Computed properties of Sr3SiSe (P3m1)

Sr3SiSe was derived from Sr3GeSe (P3m1; itself a randomly generated crystal) by replacing Ge by Si.

Structure relaxed by PBE in the program VASP. Also run on that structure: the hybrid HSE06@PBE (GPAW). Relaxed separately: the machine-learned potential MACE-MPA-0 and r2SCAN (our DFT code).

Computing times, on virtual CPUs of a shared Intel Xeon (Granite Rapids) server
Method | k-points | One run
PBE (VASP) | 6×6×3 | not given
r2SCAN (our DFT code) | 6×6×3 | 21 s on 1 CPU
HSE06@PBE (GPAW) | 3×3×2 | not given
MACE-MPA-0 | n/a | under 1 s on 1 CPU
One run is the wall time to compute the 5-atom cell from scratch, at fixed geometry with those k-points, plus any analysis of its bands, orbitals and charges, which differs between methods.

A machine-learned potential finds that this structure, once disturbed, distorts and gains at least 82 meV per atom. The HSE06@PBE k-mesh misses a band edge, which was reached by a step of 0.14 eV along the PBE bands.

Method | Band gap (eV) | Formation energy (eV/atom) | Volume per atom (Å³) | Harmonic-mean electron mass (m_e)
PBE | 0.51 | −0.763 | 35.48 | 0.200
HSE06@PBE | 0.98 | n/a | n/a | n/a
MACE-MPA-0 | n/a | −0.764 | 35.34 | n/a
r2SCAN | 0.88 | −0.926 | 34.61 | 0.446

In PBE the gap is indirect; the valence edge is mainly Si p and Sr d; the conduction edge is mainly Sr s, Si s and Se s.

At 0 K, MACE-MPA-0 finds it unstable against strain.

Trigonal, P3m1 (No. 156), with a = 4.973 Å, c = 8.284 Å
Si 1a (0, 0, 0.409)
Se 1b (1/3, 2/3, 0.902)
Sr 1c (2/3, 1/3, 0.198), 1b (1/3, 2/3, 0.500), 1c (2/3, 1/3, 0.744)